Relaxed crystal structures

BaCoPtO4 (P4/mbm), relaxed in r2SCAN+U:
{"group": "P4/mbm", "cell": {"a": 6.475, "c": 5.701}, "sites": [["Ba", "2a", 0, 0, 0], ["Co", "2c", 0, 0.5, 0.5], ["Pt", "2d", 0, 0.5, 0], ["O", "8k", 0.1379, 0.6379, 0.2656]]}

BaCoPtO4 (Pmmn), relaxed in r2SCAN+U:
{"group": "Pmmn", "origin": 2, "cell": {"a": 12.089, "b": 6.229, "c": 5.407}, "sites": [["Ba", "2a", 0.25, 0.25, 0.5215], ["Ba", "2b", 0.25, 0.75, 0.1401], ["Pt", "4c", 0, 0, 0], ["Co", "4f", -0.0076, 0.25, 0.5029], ["O", "8g", 0.0908, 0.0028, 0.322], ["O", "4f", 0.0836, 0.25, 0.8457], ["O", "4f", 0.0824, 0.75, 0.841]]}

BaCoPtO4 (Cm), relaxed in r2SCAN+U:
{"group": "Cm", "cell": {"a": 10.168, "b": 5.893, "c": 13.356, "beta": 101.01}, "sites": [["Ba", "2a", 0, 0, 0], ["Ba", "2a", 0.0914, 0, 0.3302], ["Ba", "2a", 0.3675, 0, 0.1389], ["Ba", "2a", 0.5217, 0, 0.5632], ["Co", "2a", 0.2141, 0, 0.6334], ["Co", "2a", 0.4778, 0, 0.8303], ["Co", "4b", 0.2179, 0.2563, 0.8387], ["Pt", "2a", 0.6777, 0, 0.0639], ["Pt", "2a", 0.7412, 0, 0.2737], ["Pt", "2a", 0.8249, 0, 0.4815], ["Pt", "2a", 0.9256, 0, 0.6922], ["O", "2a", 0.0191, 0, 0.5663], ["O", "2a", 0.2881, 0, 0.7762], ["O", "2a", 0.4953, 0, 0.9761], ["O", "2a", 0.6405, 0, 0.3936], ["O", "2a", 0.8391, 0, 0.8145], ["O", "2a", 0.8576, 0, 0.1667], ["O", "4b", 0.043, 0.2584, 0.7511], ["O", "4b", 0.1329, 0.2737, 0.1732], ["O", "4b", 0.2361, 0.2495, 0.9833], ["O", "4b", 0.2998, 0.2787, 0.5957], ["O", "4b", 0.3525, 0.28, 0.372]]}

BaCoPtO4 (Pmc21), relaxed in r2SCAN+U:
{"group": "Pmc2_1", "cell": {"a": 3.21, "b": 11.1, "c": 10.096}, "sites": [["Ba", "2a", 0, 0.4253, 0.756], ["Pt", "2a", 0, 0.8509, 0.4029], ["Pt", "2a", 0, 0.3526, 0.4552], ["O", "2a", 0, 0.9165, 0.2093], ["O", "2a", 0, 0.2366, 0.0823], ["O", "2a", 0, 0.5328, 0.5124], ["O", "2a", 0, 0.172, 0.4455], ["Ba", "2b", 0.5, 0.1125, 0.2472], ["Co", "2b", 0.5, 0.6492, 0.5469], ["Co", "2b", 0.5, 0.1313, 0.5795], ["O", "2b", 0.5, 0.621, 0.8296], ["O", "2b", 0.5, 0.2585, 0.8606], ["O", "2b", 0.5, 0.9544, 0.4594], ["O", "2b", 0.5, 0.3242, 0.5759]]}

BaCoPtO4 (P-1), relaxed in r2SCAN+U:
{"group": "P-1", "cell": {"a": 5.778, "b": 5.833, "c": 26.378, "alpha": 92.27, "beta": 93.81, "gamma": 119.41}, "sites": [["Ba", "2i", 0.0041, 0.1211, 0.748], ["Ba", "2i", 0.0906, 0.0508, 0.4326], ["Ba", "2i", 0.2733, 0.6846, 0.6559], ["Ba", "2i", 0.4258, 0.9212, 0.8696], ["Co", "1a", 0, 0, 0], ["Co", "1c", 0, 0.5, 0], ["Co", "1d", 0.5, 0, 0], ["Co", "1e", 0.5, 0.5, 0], ["Co", "2i", 0.0986, 0.2545, 0.8884], ["Co", "2i", 0.2887, 0.5956, 0.5179], ["Pt", "2i", 0.2173, 0.3818, 0.0939], ["Pt", "2i", 0.288, 0.4732, 0.1993], ["Pt", "2i", 0.3646, 0.6012, 0.3031], ["Pt", "2i", 0.4242, 0.7364, 0.4074], ["O", "2i", 0.0324, 0.3864, 0.2538], ["O", "2i", 0.0924, 0.5663, 0.1435], ["O", "2i", 0.1003, 0.1149, 0.1513], ["O", "2i", 0.1218, 0.6105, 0.4527], ["O", "2i", 0.133, 0.81, 0.9503], ["O", "2i", 0.1445, 0.3136, 0.9578], ["O", "2i", 0.2295, 0.7993, 0.3456], ["O", "2i", 0.2627, 0.3798, 0.3632], ["O", "2i", 0.3042, 0.1796, 0.6472], ["O", "2i", 0.3525, 0.6765, 0.0481], ["O", "2i", 0.3531, 0.1913, 0.0497], ["O", "2i", 0.3696, 0.3092, 0.5317], ["O", "2i", 0.3938, 0.8801, 0.568], ["O", "2i", 0.4462, 0.4298, 0.8552], ["O", "2i", 0.4635, 0.8194, 0.2413], ["O", "2i", 0.484, 0.3961, 0.2574]]}

BaCoPtO4 (R3), relaxed in r2SCAN+U:
{"group": "R3", "cell": {"a": 5.698, "c": 97.057}, "sites": [["O", "9b", 0.2999, 0.2867, 0], ["Pt", "3a", 0, 0, 0.0142], ["Pt", "3a", 0, 0, 0.0428], ["Pt", "3a", 0, 0, 0.0716], ["Pt", "3a", 0, 0, 0.1002], ["Pt", "3a", 0, 0, 0.1288], ["Pt", "3a", 0, 0, 0.1574], ["Pt", "3a", 0, 0, 0.1859], ["Pt", "3a", 0, 0, 0.2145], ["Pt", "3a", 0, 0, 0.2434], ["O", "9b", 0.0891, 0.2864, 0.0282], ["O", "9b", 0.2983, 0.1777, 0.0573], ["O", "9b", 0.1347, 0.3003, 0.0859], ["O", "9b", 0.3009, 0.1595, 0.1145], ["O", "9b", 0.1442, 0.3011, 0.1431], ["O", "9b", 0.3015, 0.1572, 0.1716], ["O", "9b", 0.1414, 0.3017, 0.2001], ["O", "9b", 0.3055, 0.1711, 0.2284], ["O", "9b", 0.1154, 0.3266, 0.2549], ["Ba", "3a", "2/3", "1/3", 0.0352], ["Ba", "3a", "2/3", "1/3", 0.0924], ["Ba", "3a", "2/3", "1/3", 0.1495], ["Ba", "3a", "2/3", "1/3", 0.2057], ["Ba", "3a", "2/3", "1/3", 0.2496], ["Ba", "3a", "1/3", "2/3", 0.0642], ["Ba", "3a", "1/3", "2/3", 0.1209], ["Ba", "3a", "1/3", "2/3", 0.1779], ["Ba", "3a", "1/3", "2/3", 0.2329], ["Co", "9b", 0.0283, 0.3267, 0.2746], ["O", "9b", 0.3618, 0.3378, 0.2808], ["Co", "9b", 0.3472, 0.3364, 0.3012], ["O", "9b", 0.3182, -0.0119, 0.3073], ["Co", "9b", 0.2916, -0.031, 0.3276]]}

BaCoPtO4 (P1), relaxed in r2SCAN+U:
{"group": "P1", "cell": {"a": 5.877, "b": 5.903, "c": 12.974, "alpha": 89.78, "beta": 77.56, "gamma": 60.49}, "sites": [["Ba", "1a", 0, 0, 0], ["Ba", "1a", 0.0317, 0.4832, 0.4252], ["Ba", "1a", 0.6049, 0.1921, 0.5819], ["Ba", "1a", 0.8326, 0.5624, 0.7668], ["Co", "1a", 0.1229, 0.9354, 0.2606], ["Co", "1a", 0.6167, 0.9395, 0.2638], ["Co", "1a", 0.6194, 0.4441, 0.2646], ["Co", "1a", 0.6289, 0.6828, 0.0383], ["Pt", "1a", 0.1924, 0.8869, 0.7188], ["Pt", "1a", 0.2222, 0.3895, 0.1122], ["Pt", "1a", 0.3203, 0.84, 0.5003], ["Pt", "1a", 0.4127, 0.2783, 0.8877], ["O", "1a", 0.0285, 0.4691, 0.9879], ["O", "1a", 0.0559, 0.002, 0.4107], ["O", "1a", 0.0794, 0.7423, 0.6097], ["O", "1a", 0.1185, 0.1647, 0.6159], ["O", "1a", 0.3122, 0.5199, 0.7733], ["O", "1a", 0.3631, 0.9975, 0.8182], ["O", "1a", 0.4111, 0.2952, 0.23], ["O", "1a", 0.4529, 0.5004, 0.9988], ["O", "1a", 0.4807, 0.0471, 0.0095], ["O", "1a", 0.5016, 0.7476, 0.1874], ["O", "1a", 0.5161, 0.4913, 0.4156], ["O", "1a", 0.5506, 0.7042, 0.6095], ["O", "1a", 0.569, 0.9438, 0.4137], ["O", "1a", 0.8205, 0.1189, 0.8261], ["O", "1a", 0.9908, 0.7541, 0.188], ["O", "1a", 0.992, 0.2531, 0.1908]]}

BaCoPtO4 (P21/m), relaxed in r2SCAN+U:
{"group": "P2_1/m", "cell": {"a": 5.413, "b": 6.225, "c": 6.297, "beta": 106.37}, "sites": [["Pt", "2a", 0, 0, 0], ["Co", "2e", 0.4965, 0.25, 0.9829], ["Ba", "2e", 0.6904, 0.25, 0.495], ["O", "4f", 0.3805, 0.0017, 0.1819], ["O", "2e", 0.9015, 0.25, 0.1669], ["O", "2e", 0.8972, 0.75, 0.1665]]}

BaCoPtO4 (P-1), relaxed in r2SCAN+U:
{"group": "P-1", "cell": {"a": 5.91, "b": 6.249, "c": 6.781, "alpha": 94.69, "beta": 116.17, "gamma": 113.27}, "sites": [["Ba", "2i", 0.2579, 0.3708, 0.637], ["Co", "1a", 0, 0, 0], ["Co", "1c", 0, 0.5, 0], ["Pt", "1d", 0.5, 0, 0], ["Pt", "1f", 0.5, 0, 0.5], ["O", "2i", 0.1055, 0.9647, 0.7905], ["O", "2i", 0.1999, 0.6443, 0.3222], ["O", "2i", 0.3351, 0.6493, 0.9963], ["O", "2i", 0.3843, 0.1038, 0.2178]]}
